Relaxed structures from a DFT study of an O vacancy in amorphous In-Ga-Zn oxide (In:Ga:Zn = 1:1:2)

They can include metastable forms and reference structures, such as a clean host or a free molecule. Learned potentials proposed many of the starting structures, and made any amorphous part.

A periodic cell (Ga18In18O89Zn36, charge +2), relaxed in r2SCAN:
161
Lattice="12.8336 0 0 0 12.8336 0 0 0 12.8336" pbc="T T T"
O 2.96 7.107 0.02
Zn 4.804 7.839 0.012
O 7.661 9.41 0.108
O 11.32 5.33 0.329
O 7.978 5.996 0.272
Zn 5.55 0.161 0.498
Zn 3.505 10.672 0.63
O 7.502 12.751 0.687
O 12.224 12.681 0.83
O 4.235 1.728 1.084
Zn 7.943 7.727 1.136
Ga 8.201 1.665 1.187
O 0.567 6.857 1.205
O 1.829 9.878 1.218
O 9.986 7.852 1.305
Ga 2.648 0.741 1.378
O 10.005 1.381 1.36
O 1.419 2.117 1.391
O 5.397 4.693 1.397
Zn 7.764 10.873 1.446
Ga 2.261 6.116 1.479
O 9.787 10.676 1.459
O 4.842 11.588 1.619
O 5.383 7.815 1.821
In 11.486 6.575 2.07
Zn 4.313 3.35 2.233
In 10.747 12.412 2.232
O 2.639 4.712 2.688
Zn 10.26 9.216 2.689
In 6.181 5.992 2.816
Zn 1.116 8.898 2.813
O 7.738 2.079 2.895
Zn 1.365 3.103 2.925
O 2.551 7.465 2.936
O 7.861 7.161 2.996
O 2.576 0.08 3.094
Ga 4.259 8.235 3.194
O 12.017 8.484 3.174
O 6.997 10.582 3.183
Ga 5.258 11.182 3.357
O 11.442 5.157 3.664
Zn 1.107 11.937 3.694
O 9.264 12.402 3.732
O 12.122 12.446 3.821
Zn 6.553 3.008 4.024
O 4.097 9.865 3.958
O 4.612 2.673 4.053
O 4.764 6.844 4.342
Zn 3.744 0.857 4.424
O 9.29 9.345 4.383
O 1.075 10.134 4.4
Ga 8.362 10.94 4.362
In 8.998 1.489 4.493
O 6.567 4.849 4.507
In 2.928 5.853 4.486
Ga 8.3 7.764 4.645
O 0.823 3.342 4.678
O 5.255 12.458 4.674
Zn 11.982 9.594 4.82
Ga 10.075 4.907 4.961
Ga 12.735 4.874 5.014
O 9.058 3.481 5.179
O 1.066 6.247 5.304
O 9.531 6.584 5.341
Zn 2.744 9.979 5.419
Ga 11.682 12.667 5.598
O 7.161 1.627 5.705
O 7 7.804 5.916
O 10.392 1.06 6.011
O 7.747 11.458 6.019
Ga 6.457 12.794 6.032
O 3.146 1.539 6.113
In 5.859 6.005 6.148
O 11.085 10.955 6.07
Zn 1.324 2.162 6.199
O 3.739 5.016 6.214
In 4.54 3.028 6.258
O 12.118 8.306 6.334
O 0.447 0.385 6.37
O 11.481 4.909 6.391
O 2.693 8.236 6.45
Ga 0.964 7.571 6.613
O 2.903 11.487 6.65
Zn 7.95 3.14 6.793
Zn 10.696 7.04 6.778
O 6.261 4.031 7.131
Zn 6.98 9.269 7.18
Zn 9.35 11.334 7.224
O 5.101 9.679 7.465
Zn 11.803 9.902 7.548
Ga 1.431 12.199 7.566
O 1.337 3.447 7.737
Ga 4.331 11.332 7.744
O 5.656 12.619 7.682
Ga 4.043 8.192 7.78
O 8.705 9.645 7.836
Zn 10.339 1.574 7.902
Zn 2.847 4.726 7.928
Zn 12.346 4.004 8.03
O 5.226 6.813 8.032
O 0.648 10.656 8.1
O 0.606 6.965 8.3
O 4.037 3.101 8.408
O 9.044 3.069 8.39
O 9.811 6.92 8.485
O 10.059 12.53 8.539
O 11.771 2.298 8.97
O 1.722 0.437 9.089
Zn 2.393 2.312 9.071
In 5.853 3.647 9.23
In 9.279 5.018 9.183
O 11.422 9.219 9.325
O 3.125 8.372 9.383
O 11.569 5.064 9.505
Ga 1.849 7.08 9.629
In 9.148 8.819 9.637
O 3.992 11.565 9.566
O 6.81 1.819 9.681
O 2.733 5.497 9.673
In 11.677 7.152 9.747
Zn 6.197 6.832 9.816
In 5.853 12.807 9.813
O 7.234 5.114 9.856
Zn 0.192 10.321 9.931
Zn 0.034 1.04 9.97
O 7.083 8.531 10.134
Ga 10.502 12.083 10.239
Zn 3.458 9.931 10.495
Zn 11.446 3.494 10.643
In 8.496 2.327 10.746
O 12.301 12.088 10.681
Zn 2.906 0.066 10.837
O 6.938 11.388 10.81
O 2.509 2.096 11.044
O 0.599 7.071 11.037
O 9.601 10.651 11.047
O 9.61 4.064 11.071
O 10.061 7.566 11.19
O 1.642 10.064 11.206
O 9.687 0.648 11.289
O 5.011 3.83 11.271
O 4.815 0.45 11.545
Ga 6.544 9.706 11.45
O 12.465 2.246 11.633
In 3.55 5.365 11.559
O 5.353 6.471 11.58
Zn 8.365 12.084 11.883
Zn 4.26 2.246 11.973
O 4.718 9.645 12.01
Zn 9.683 5.79 12.303
Zn 1.32 2.814 12.422
In 6.588 4.698 12.438
Zn 0.165 5.586 12.387
O 7.537 2.7 12.631
In 1.182 8.432 12.606
In 10.217 9.279 12.573
O 12.237 9.556 12.614
Zn 11.257 1.285 12.742
O 1.886 4.697 12.709
In 0.508 11.342 12.672
O 2.41 12.371 12.783

A periodic cell (Ga18In18O89Zn36, charge +2), relaxed in HSE06:
161
Lattice="12.8336 0 0 0 12.8336 0 0 0 12.8336" pbc="T T T"
O 2.949 7.104 0.013
Zn 4.794 7.835 0.016
O 7.649 9.409 0.117
O 7.983 5.987 0.234
O 11.332 5.339 0.33
Zn 5.545 0.162 0.514
Zn 3.504 10.682 0.628
O 7.501 12.752 0.694
O 12.226 12.654 0.84
O 4.224 1.739 1.082
Zn 7.968 7.704 1.114
Ga 8.214 1.653 1.206
O 0.57 6.867 1.198
O 1.827 9.873 1.206
O 10.002 7.854 1.294
Ga 2.64 0.754 1.38
O 10.015 1.366 1.359
O 1.409 2.123 1.37
O 5.429 4.69 1.443
Ga 2.261 6.131 1.479
O 9.796 10.674 1.456
Zn 7.77 10.866 1.454
O 4.817 11.605 1.643
O 5.347 7.8 1.834
In 11.495 6.582 2.057
Zn 4.325 3.345 2.244
In 10.746 12.406 2.234
O 2.63 4.724 2.684
Zn 10.255 9.21 2.687
In 6.17 6.018 2.842
Zn 1.113 8.91 2.809
O 7.756 2.074 2.907
Zn 1.339 3.12 2.898
O 2.54 7.464 2.942
O 7.849 7.171 2.984
O 2.556 0.133 3.107
Ga 4.241 8.234 3.208
O 12.016 8.489 3.17
O 6.993 10.6 3.188
Ga 5.257 11.183 3.369
O 11.445 5.175 3.649
Zn 1.102 11.965 3.711
O 9.267 12.4 3.73
O 12.107 12.435 3.822
Zn 6.59 3.037 4.032
O 4.102 9.863 3.967
O 4.648 2.688 4.066
Zn 3.772 0.873 4.423
O 4.742 6.844 4.353
O 9.271 9.344 4.37
O 1.087 10.15 4.394
Ga 8.361 10.944 4.362
In 9.002 1.476 4.502
O 6.571 4.879 4.519
In 2.923 5.845 4.481
Ga 8.299 7.758 4.634
O 0.796 3.337 4.656
O 5.257 12.452 4.691
Zn 12.008 9.589 4.827
Ga 10.077 4.906 4.939
Ga 12.73 4.874 5
O 9.059 3.482 5.14
O 1.073 6.229 5.309
O 9.533 6.58 5.323
Zn 2.744 9.986 5.431
Ga 11.677 12.658 5.6
O 7.184 1.611 5.707
O 7.001 7.79 5.905
O 10.4 1.06 6.004
O 7.755 11.463 6.016
Ga 6.464 12.792 6.043
O 3.153 1.567 6.102
O 11.091 10.948 6.08
Zn 1.321 2.162 6.18
O 3.728 5.021 6.209
In 5.848 6.009 6.155
In 4.53 3.05 6.257
O 12.127 8.293 6.334
O 0.455 0.369 6.35
O 11.477 4.905 6.368
O 2.681 8.242 6.463
Ga 0.965 7.552 6.615
O 2.906 11.485 6.676
Zn 7.946 3.157 6.762
Zn 10.691 7.023 6.769
O 6.245 4.024 7.118
Zn 6.972 9.237 7.185
Zn 9.344 11.315 7.233
O 5.096 9.683 7.478
Zn 11.827 9.886 7.548
Ga 1.428 12.201 7.568
O 1.335 3.442 7.73
O 5.669 12.615 7.697
Ga 4.036 8.2 7.783
Ga 4.338 11.337 7.759
Zn 10.315 1.567 7.902
Zn 2.838 4.719 7.933
O 8.686 9.638 7.862
Zn 12.344 4.003 8.026
O 5.228 6.834 8.021
O 0.641 10.674 8.119
O 9.043 3.088 8.347
O 0.607 6.954 8.299
O 4.049 3.115 8.413
O 9.817 6.9 8.486
O 10.04 12.523 8.547
O 11.766 2.288 8.951
O 1.715 0.443 9.083
Zn 2.409 2.3 9.054
In 5.867 3.641 9.224
In 9.271 5.003 9.164
O 11.423 9.199 9.321
O 3.114 8.376 9.38
O 11.567 5.061 9.505
Ga 1.843 7.086 9.628
In 9.152 8.806 9.642
O 4 11.573 9.577
O 6.814 1.823 9.707
O 2.744 5.518 9.674
In 11.671 7.141 9.743
O 7.232 5.115 9.8
Zn 6.205 6.826 9.828
In 5.864 12.804 9.823
Zn 0.173 10.328 9.945
Zn 0.023 1.031 9.962
O 7.097 8.523 10.153
Ga 10.483 12.085 10.243
Zn 3.457 9.931 10.495
Zn 11.422 3.463 10.607
O 12.277 12.091 10.687
Zn 2.916 0.073 10.845
In 8.472 2.322 10.796
O 6.937 11.386 10.813
O 2.523 2.092 11.035
O 9.595 4.046 11.044
O 0.594 7.085 11.029
O 9.604 10.642 11.055
O 10.071 7.575 11.186
O 1.641 10.071 11.213
O 9.664 0.647 11.287
O 5.027 3.838 11.282
O 4.832 0.452 11.548
In 3.553 5.365 11.548
Ga 6.551 9.705 11.454
O 12.46 2.248 11.623
O 5.347 6.457 11.594
Zn 8.362 12.075 11.891
Zn 4.268 2.246 11.966
O 4.723 9.64 12.01
Zn 9.696 5.77 12.292
Zn 1.322 2.816 12.399
Zn 0.179 5.602 12.384
In 6.571 4.692 12.483
In 1.183 8.436 12.598
In 10.237 9.28 12.569
O 12.247 9.56 12.604
O 7.544 2.709 12.666
O 1.895 4.7 12.69
In 0.516 11.336 12.681
Zn 11.289 1.275 12.759
O 2.404 12.377 12.792

A periodic cell (Ga18In18O89Zn36, charge +2), relaxed in r2SCAN:
161
Lattice="12.8336 0 0 0 12.8336 0 0 0 12.8336" pbc="T T T"
Zn 4.821 7.84 0.029
O 2.985 7.091 0.057
O 7.646 9.453 0.111
O 11.315 5.343 0.337
O 7.953 5.969 0.407
Zn 5.543 0.148 0.533
Zn 3.519 10.662 0.648
O 7.503 12.766 0.697
O 12.28 12.677 0.864
O 4.229 1.734 1.105
Zn 7.972 7.8 1.122
Ga 8.247 1.668 1.169
O 0.578 6.851 1.246
O 1.855 9.852 1.239
O 10.045 1.361 1.329
O 10.003 7.88 1.271
Ga 2.631 0.755 1.387
O 1.42 2.144 1.408
O 5.406 4.664 1.373
Ga 2.259 6.072 1.488
O 9.806 10.693 1.458
Zn 7.785 10.903 1.46
O 4.855 11.558 1.655
O 5.458 7.798 1.824
In 11.459 6.577 2.083
Zn 4.245 3.384 2.224
In 10.779 12.416 2.245
O 2.59 4.647 2.698
In 6.374 5.962 2.656
Zn 10.274 9.227 2.679
Zn 1.144 8.848 2.826
O 7.886 2.156 2.884
Zn 1.199 3.094 2.958
O 7.96 7.252 3.005
O 2.618 7.413 2.978
O 2.579 0.078 3.096
Ga 4.36 8.108 3.248
O 12.022 8.472 3.171
O 7.03 10.587 3.201
Ga 5.271 11.122 3.389
O 11.003 5.243 3.684
Zn 1.124 11.906 3.702
O 9.276 12.447 3.72
O 12.142 12.436 3.845
Zn 6.611 2.996 3.978
O 4.186 9.743 4.027
O 4.72 2.785 4.062
O 7.277 4.854 4.239
O 4.873 6.547 4.236
Zn 3.766 0.871 4.397
O 9.335 9.406 4.397
O 1.094 10.1 4.397
Ga 8.391 10.994 4.371
In 9.074 1.525 4.529
Ga 9.21 5.02 4.498
In 2.836 5.806 4.497
O 0.483 3.332 4.645
Ga 8.275 7.897 4.681
O 5.259 12.467 4.655
Zn 11.986 9.539 4.84
Ga 12.321 4.854 5.013
O 0.894 6.149 5.171
O 9.334 3.433 5.358
Zn 2.743 9.914 5.433
O 9.272 6.564 5.475
Ga 11.698 12.625 5.626
O 7.174 1.658 5.689
O 6.843 7.955 5.814
O 3.059 1.654 5.977
O 7.749 11.48 6.027
Ga 6.464 12.822 6.021
O 10.356 0.939 6.08
In 5.887 6.079 6.129
O 11.117 10.912 6.094
Zn 1.22 2.234 6.158
In 4.519 3.06 6.236
O 3.715 5.05 6.222
O 12.069 8.229 6.332
O 0.429 0.413 6.406
O 2.66 8.108 6.393
Ga 0.891 7.414 6.546
O 2.878 11.487 6.622
O 11.579 5.033 6.656
Zn 10.688 6.806 6.738
Zn 8.012 3.148 6.798
O 6.301 4.122 6.976
Zn 6.935 9.353 7.173
Zn 9.383 11.339 7.231
O 5.04 9.688 7.442
Zn 11.842 9.812 7.546
Ga 1.416 12.202 7.57
Ga 4.002 8.179 7.749
Ga 4.302 11.351 7.73
O 5.627 12.641 7.658
O 1.378 3.417 7.776
O 8.656 9.676 7.849
Zn 10.379 1.58 7.92
Zn 2.845 4.725 7.941
O 5.233 6.838 8.015
Zn 12.414 4.063 8.119
O 0.649 10.655 8.111
O 0.619 6.939 8.296
O 4.093 3.091 8.366
O 9.022 3.049 8.456
O 9.819 6.917 8.508
O 10.071 12.531 8.561
O 11.771 2.33 9.01
O 1.737 0.433 9.099
Zn 2.43 2.301 9.074
In 5.886 3.675 9.183
In 9.32 5.017 9.194
O 11.426 9.222 9.35
O 3.117 8.386 9.362
O 11.611 5.078 9.637
Ga 1.854 7.084 9.621
In 9.14 8.802 9.619
O 3.995 11.574 9.561
O 6.787 1.833 9.665
O 2.773 5.515 9.676
In 11.681 7.16 9.748
O 7.235 5.133 9.823
Zn 6.188 6.85 9.81
In 5.843 12.817 9.804
Zn 0.199 10.332 9.943
Zn 0.043 1.052 9.966
O 7.079 8.535 10.148
Ga 10.512 12.082 10.251
Zn 3.465 9.935 10.487
In 8.503 2.32 10.711
Zn 11.426 3.494 10.721
O 12.311 12.099 10.704
O 6.941 11.4 10.791
Zn 2.914 0.068 10.856
O 2.544 2.106 11.048
O 0.623 7.086 11.043
O 9.577 4.085 11.102
O 9.599 10.657 11.053
O 5.024 3.83 11.243
O 10.038 7.569 11.205
O 1.658 10.065 11.215
O 9.687 0.651 11.29
Ga 6.54 9.726 11.447
O 4.829 0.438 11.567
O 12.496 2.24 11.647
In 3.568 5.366 11.568
O 5.376 6.471 11.59
Zn 8.358 12.094 11.88
Zn 4.303 2.244 11.98
O 4.717 9.64 12.011
Zn 9.661 5.822 12.333
Zn 1.345 2.822 12.426
In 6.61 4.681 12.407
Zn 0.154 5.603 12.376
O 7.548 2.689 12.614
In 1.209 8.422 12.621
In 10.247 9.301 12.553
O 12.266 9.551 12.623
Zn 11.303 1.251 12.735
O 1.886 4.71 12.706
In 0.532 11.334 12.681
O 2.425 12.372 12.799

A periodic cell (Ga18In18O89Zn36, charge +2), relaxed in HSE06:
161
Lattice="12.8336 0 0 0 12.8336 0 0 0 12.8336" pbc="T T T"
O 2.969 7.09 0.04
Zn 4.802 7.84 0.022
O 7.636 9.461 0.109
O 11.326 5.356 0.337
O 7.953 5.965 0.384
Zn 5.538 0.146 0.551
Zn 3.516 10.67 0.656
O 7.502 12.75 0.685
O 12.283 12.647 0.881
O 4.221 1.744 1.104
Zn 7.982 7.795 1.095
Ga 8.261 1.635 1.171
O 0.586 6.861 1.245
O 1.851 9.842 1.231
O 10.056 1.337 1.326
O 10.009 7.873 1.267
Ga 2.627 0.767 1.39
O 1.409 2.145 1.386
O 5.412 4.675 1.396
Ga 2.263 6.083 1.48
O 9.813 10.679 1.468
Zn 7.791 10.896 1.47
O 4.83 11.572 1.683
O 5.409 7.781 1.823
In 11.474 6.585 2.071
Zn 4.25 3.39 2.228
In 10.778 12.402 2.252
O 2.587 4.656 2.687
In 6.375 5.99 2.66
Zn 10.245 9.203 2.696
Zn 1.139 8.852 2.823
O 7.873 2.035 2.892
Zn 1.184 3.099 2.933
O 2.62 7.406 2.986
O 7.885 7.351 2.994
O 2.562 0.126 3.108
O 12.015 8.472 3.167
O 7.028 10.615 3.21
Ga 4.354 8.104 3.26
Ga 5.272 11.125 3.406
O 11.049 5.227 3.649
Zn 1.119 11.93 3.712
O 9.303 12.421 3.743
O 12.134 12.436 3.848
Zn 6.648 2.999 3.934
O 4.199 9.737 4.04
O 4.753 2.807 4.062
O 7.396 4.809 4.053
O 4.881 6.545 4.257
Zn 3.789 0.886 4.397
Ga 9.258 4.983 4.44
O 9.316 9.394 4.415
O 1.104 10.111 4.386
Ga 8.39 10.986 4.383
In 9.066 1.491 4.548
In 2.838 5.797 4.478
O 0.497 3.331 4.632
Ga 8.269 7.874 4.688
O 5.254 12.459 4.682
Zn 12.005 9.53 4.845
Ga 12.345 4.851 4.999
O 0.917 6.143 5.175
O 9.346 3.41 5.325
O 9.311 6.54 5.4
Zn 2.741 9.923 5.438
Ga 11.697 12.618 5.628
O 7.183 1.649 5.701
O 6.875 7.908 5.871
O 3.084 1.69 5.969
O 7.751 11.485 6.032
Ga 6.468 12.822 6.037
O 10.361 0.93 6.084
Zn 1.232 2.23 6.15
O 11.129 10.905 6.104
In 4.524 3.098 6.215
O 3.697 5.071 6.219
In 5.805 6.125 6.195
O 12.082 8.218 6.332
O 0.442 0.4 6.389
O 2.643 8.133 6.42
O 11.597 5.028 6.633
Ga 0.894 7.399 6.551
Zn 10.679 6.785 6.72
O 2.876 11.484 6.652
Zn 8.011 3.178 6.759
O 6.292 4.162 6.913
Zn 6.931 9.331 7.209
Zn 9.383 11.33 7.237
O 5.034 9.698 7.47
Zn 11.864 9.797 7.548
Ga 1.409 12.205 7.578
Ga 4.305 11.364 7.747
O 5.636 12.64 7.677
O 1.381 3.413 7.778
Ga 3.965 8.217 7.78
Zn 10.348 1.575 7.924
Zn 2.834 4.727 7.949
O 8.648 9.678 7.881
Zn 12.412 4.064 8.113
O 5.179 6.87 8.052
O 0.636 10.676 8.137
O 0.622 6.919 8.297
O 4.118 3.119 8.352
O 8.998 3.062 8.433
O 9.82 6.899 8.502
O 10.056 12.526 8.572
O 11.76 2.325 8.995
O 1.73 0.447 9.094
Zn 2.455 2.296 9.056
In 5.898 3.672 9.181
In 9.307 5.008 9.176
O 11.429 9.199 9.348
O 3.076 8.405 9.381
O 11.6 5.076 9.634
Ga 1.839 7.083 9.63
In 9.15 8.795 9.628
O 3.995 11.59 9.573
O 6.78 1.839 9.689
O 7.226 5.144 9.744
O 2.773 5.53 9.685
In 11.669 7.147 9.742
Zn 6.191 6.851 9.831
In 5.848 12.818 9.815
Zn 0.03 1.05 9.959
Zn 0.174 10.34 9.961
O 7.091 8.533 10.157
Ga 10.495 12.089 10.259
Zn 3.454 9.95 10.499
In 8.482 2.32 10.739
Zn 11.398 3.469 10.686
O 12.29 12.108 10.714
O 6.939 11.396 10.776
Zn 2.921 0.082 10.868
O 2.565 2.11 11.037
O 0.606 7.098 11.041
O 9.555 4.078 11.076
O 9.608 10.65 11.064
O 10.044 7.581 11.202
O 1.648 10.08 11.23
O 9.66 0.655 11.283
O 5.044 3.838 11.252
Ga 6.544 9.729 11.443
O 4.845 0.439 11.573
O 12.489 2.249 11.639
In 3.575 5.364 11.561
O 5.373 6.456 11.603
Zn 8.354 12.079 11.874
Zn 4.315 2.244 11.977
O 4.722 9.642 12.009
Zn 9.669 5.812 12.33
Zn 1.349 2.824 12.404
Zn 0.167 5.616 12.376
In 6.594 4.667 12.458
O 7.561 2.692 12.64
In 1.204 8.427 12.614
In 10.262 9.301 12.56
O 12.27 9.555 12.617
O 1.897 4.714 12.692
In 0.538 11.327 12.693
Zn 11.342 1.243 12.758
O 2.42 12.377 12.81

A periodic cell (Ga18In18O89Zn36, charge +2), relaxed in r2SCAN:
161
Lattice="12.8336 0 0 0 12.8336 0 0 0 12.8336" pbc="T T T"
Zn 4.829 7.849 0.05
O 3.007 7.085 0.071
O 7.668 9.457 0.106
O 11.399 5.399 0.271
O 7.99 5.98 0.365
Zn 5.546 0.155 0.525
Zn 3.523 10.675 0.655
O 7.513 12.784 0.679
O 12.312 12.674 0.891
O 4.238 1.747 1.105
Ga 8.276 1.675 1.149
Zn 7.988 7.795 1.12
O 10.02 7.87 1.247
O 10.068 1.343 1.331
O 0.614 6.987 1.343
O 1.859 9.88 1.251
Ga 2.632 0.776 1.383
O 1.421 2.164 1.4
O 5.448 4.656 1.389
Ga 2.2 6.042 1.438
Zn 7.796 10.914 1.448
O 9.815 10.685 1.462
O 4.88 11.558 1.644
O 5.512 7.807 1.831
In 11.502 6.563 2.044
Zn 4.246 3.399 2.221
In 10.797 12.394 2.253
O 2.579 4.638 2.668
In 6.404 5.961 2.672
Zn 10.257 9.197 2.68
Zn 1.129 8.762 2.803
O 7.915 2.168 2.863
Zn 1.188 3.091 2.964
O 8.019 7.223 3.011
O 2.663 7.402 2.987
O 2.581 0.077 3.081
Ga 4.387 8.104 3.244
O 11.992 8.467 3.188
O 7.05 10.592 3.192
Ga 5.292 11.122 3.38
Zn 1.14 11.854 3.64
O 11.033 5.255 3.704
O 9.286 12.439 3.721
O 12.168 12.418 3.846
Zn 6.62 2.985 3.948
O 4.217 9.744 4.02
O 4.731 2.787 4.053
O 7.307 4.836 4.238
O 4.908 6.537 4.23
Zn 3.765 0.856 4.393
O 9.342 9.396 4.41
O 1.107 10.067 4.365
Ga 8.403 10.985 4.373
In 9.106 1.531 4.503
Ga 9.235 5.018 4.489
In 2.854 5.804 4.464
O 5.271 12.466 4.648
O 0.48 3.316 4.656
Ga 8.305 7.875 4.695
Zn 11.994 9.54 4.829
Ga 12.338 4.841 5.051
O 0.914 6.136 5.166
O 9.369 3.431 5.355
Zn 2.754 9.925 5.399
O 9.282 6.537 5.519
Ga 11.727 12.619 5.624
O 7.202 1.642 5.652
O 6.863 7.947 5.812
O 3.059 1.654 5.962
O 7.755 11.451 6.037
Ga 6.485 12.816 6.008
O 10.378 0.935 6.058
In 5.889 6.077 6.126
O 11.142 10.908 6.098
Zn 1.22 2.23 6.173
In 4.513 3.063 6.218
O 3.724 5.056 6.205
O 12.096 8.225 6.323
O 0.425 0.42 6.449
O 2.687 8.125 6.364
Ga 0.927 7.419 6.521
O 2.881 11.486 6.617
Zn 7.999 3.135 6.749
O 11.644 5.021 6.731
Zn 10.749 6.793 6.719
O 6.301 4.116 6.972
Zn 6.975 9.375 7.143
Zn 9.416 11.322 7.228
O 5.082 9.721 7.406
Zn 11.881 9.802 7.541
Ga 1.427 12.194 7.586
O 5.641 12.67 7.643
Ga 4.034 8.221 7.708
Ga 4.32 11.371 7.709
O 1.412 3.422 7.779
O 8.713 9.629 7.827
Zn 10.412 1.599 7.878
Zn 2.861 4.746 7.933
O 5.24 6.864 7.996
O 0.667 10.65 8.139
Zn 12.52 4.161 8.244
O 0.663 6.935 8.268
O 9 3.038 8.421
O 4.086 3.084 8.35
O 9.949 6.798 8.537
O 10.072 12.55 8.546
O 11.774 2.374 8.989
O 1.744 0.44 9.109
Zn 2.433 2.308 9.082
In 9.131 5.019 9.097
In 5.85 3.66 9.189
O 3.159 8.448 9.319
O 11.438 9.201 9.334
O 4.016 11.596 9.541
Ga 1.907 7.142 9.583
In 9.178 8.828 9.635
O 6.788 1.845 9.677
O 2.841 5.576 9.65
O 7.156 5.158 9.794
Zn 6.134 6.898 9.805
In 11.732 7.146 9.766
In 5.849 12.823 9.798
Zn 0.046 1.065 9.957
O 12.195 5.093 10.038
Zn 0.199 10.322 9.972
O 7.108 8.541 10.142
Ga 10.519 12.102 10.236
Zn 3.486 9.965 10.486
In 8.524 2.332 10.688
Zn 11.381 3.447 10.675
O 12.311 12.114 10.693
O 6.949 11.402 10.779
Zn 2.917 0.078 10.855
O 9.599 4.164 10.969
O 0.714 7.23 11.009
O 9.613 10.67 11.041
O 2.543 2.127 11.053
O 10.066 7.593 11.188
O 1.692 10.116 11.223
O 9.689 0.666 11.277
O 5.021 3.845 11.258
Ga 6.557 9.727 11.445
O 4.837 0.455 11.56
O 12.492 2.219 11.633
In 3.564 5.391 11.566
O 5.383 6.489 11.595
Zn 8.362 12.105 11.863
Zn 4.294 2.256 11.985
Zn 0.103 5.497 11.976
O 4.736 9.643 12.009
Zn 9.711 5.862 12.319
Zn 1.325 2.844 12.42
In 6.613 4.703 12.411
O 7.627 2.736 12.594
In 1.227 8.44 12.639
In 10.266 9.318 12.558
O 12.28 9.581 12.572
O 1.832 4.753 12.663
In 0.56 11.348 12.682
Zn 11.339 1.241 12.756
O 2.444 12.396 12.797

A periodic cell (Ga18In18O89Zn36, charge +2), relaxed in HSE06:
161
Lattice="12.8336 0 0 0 12.8336 0 0 0 12.8336" pbc="T T T"
Zn 4.813 7.846 0.044
O 2.992 7.082 0.053
O 7.658 9.467 0.105
O 11.403 5.408 0.269
O 7.989 5.978 0.338
Zn 5.543 0.153 0.543
Zn 3.523 10.681 0.659
O 7.513 12.77 0.67
O 12.318 12.642 0.908
Ga 8.292 1.646 1.149
O 4.23 1.757 1.105
Zn 7.996 7.791 1.093
O 10.027 7.863 1.242
O 1.858 9.869 1.239
O 10.08 1.318 1.325
O 0.619 6.987 1.336
Ga 2.631 0.787 1.386
O 1.411 2.162 1.38
O 5.458 4.667 1.414
Ga 2.201 6.044 1.423
O 9.823 10.672 1.473
Zn 7.804 10.909 1.46
O 4.857 11.572 1.672
O 5.468 7.794 1.831
In 11.515 6.569 2.03
Zn 4.253 3.404 2.226
In 10.797 12.382 2.26
O 2.576 4.647 2.659
In 6.402 5.99 2.68
Zn 10.235 9.173 2.696
Zn 1.129 8.77 2.8
O 7.91 2.06 2.869
Zn 1.175 3.097 2.938
O 7.954 7.312 2.999
O 2.663 7.397 2.994
O 2.568 0.12 3.092
O 11.99 8.467 3.182
O 7.049 10.618 3.201
Ga 4.378 8.102 3.253
Ga 5.293 11.124 3.396
O 11.073 5.238 3.667
Zn 1.134 11.881 3.652
O 9.314 12.415 3.742
O 12.16 12.421 3.849
Zn 6.656 2.989 3.907
O 4.227 9.738 4.031
O 4.764 2.807 4.053
O 7.414 4.799 4.072
O 4.915 6.537 4.249
Zn 3.789 0.871 4.392
Ga 9.279 4.984 4.437
In 2.852 5.801 4.446
O 9.325 9.386 4.424
O 1.117 10.081 4.355
Ga 8.404 10.978 4.383
In 9.099 1.497 4.522
O 0.492 3.315 4.641
Ga 8.302 7.854 4.7
O 5.267 12.456 4.674
Zn 12.016 9.531 4.833
Ga 12.36 4.838 5.035
O 0.932 6.132 5.167
O 9.377 3.409 5.324
O 9.323 6.516 5.448
Zn 2.753 9.934 5.405
Ga 11.725 12.613 5.627
O 7.21 1.63 5.662
O 6.896 7.901 5.866
O 3.083 1.689 5.952
O 7.759 11.458 6.04
Ga 6.488 12.814 6.024
O 10.387 0.932 6.06
O 11.152 10.902 6.107
Zn 1.231 2.226 6.162
In 4.513 3.103 6.196
O 3.703 5.078 6.2
In 5.814 6.119 6.185
O 12.108 8.215 6.324
O 0.438 0.407 6.431
O 2.67 8.147 6.388
Ga 0.929 7.405 6.526
O 2.879 11.483 6.648
Zn 7.993 3.16 6.71
O 11.663 5.014 6.707
Zn 10.744 6.77 6.706
O 6.289 4.152 6.908
Zn 6.968 9.348 7.18
Zn 9.415 11.312 7.233
O 5.074 9.729 7.433
Zn 11.9 9.788 7.544
Ga 1.42 12.198 7.595
Ga 3.997 8.256 7.737
Ga 4.323 11.383 7.726
O 5.651 12.665 7.663
O 1.418 3.419 7.778
Zn 10.381 1.596 7.884
Zn 2.851 4.75 7.941
O 8.703 9.631 7.861
O 5.191 6.896 8.028
Zn 12.521 4.156 8.236
O 0.651 10.671 8.165
O 4.108 3.112 8.335
O 0.664 6.919 8.268
O 8.969 3.047 8.398
O 9.957 6.764 8.534
O 10.059 12.545 8.554
O 11.761 2.376 8.978
O 1.735 0.453 9.106
Zn 2.457 2.303 9.063
In 9.115 5.006 9.083
In 5.858 3.654 9.19
O 3.119 8.463 9.336
O 11.436 9.181 9.332
Ga 1.888 7.141 9.592
O 4.015 11.611 9.553
O 6.78 1.85 9.701
O 7.142 5.168 9.715
O 2.837 5.59 9.66
In 9.185 8.839 9.655
Zn 6.139 6.901 9.823
In 11.718 7.136 9.762
In 5.853 12.823 9.81
Zn 0.03 1.066 9.951
O 12.194 5.096 10.04
Zn 0.173 10.332 9.991
O 7.118 8.541 10.153
Ga 10.502 12.11 10.243
Zn 3.473 9.977 10.497
In 8.505 2.334 10.713
Zn 11.373 3.446 10.654
O 12.288 12.125 10.704
O 6.946 11.398 10.766
Zn 2.923 0.091 10.865
O 9.581 4.149 10.943
O 2.564 2.13 11.042
O 0.694 7.242 11.008
O 9.621 10.664 11.052
O 10.07 7.607 11.185
O 1.68 10.127 11.237
O 9.659 0.669 11.265
O 5.04 3.852 11.267
Ga 6.557 9.73 11.444
O 4.852 0.454 11.567
O 12.486 2.23 11.629
In 3.571 5.391 11.557
O 5.382 6.474 11.607
Zn 8.356 12.093 11.858
Zn 4.307 2.254 11.983
Zn 0.108 5.503 11.97
O 4.739 9.643 12.008
Zn 9.717 5.858 12.313
Zn 1.334 2.844 12.399
In 6.599 4.69 12.46
O 7.636 2.737 12.617
O 1.845 4.755 12.649
In 1.219 8.44 12.634
In 10.282 9.319 12.568
O 12.284 9.585 12.57
In 0.571 11.338 12.699
Zn 11.385 1.233 12.781
O 2.442 12.4 12.808
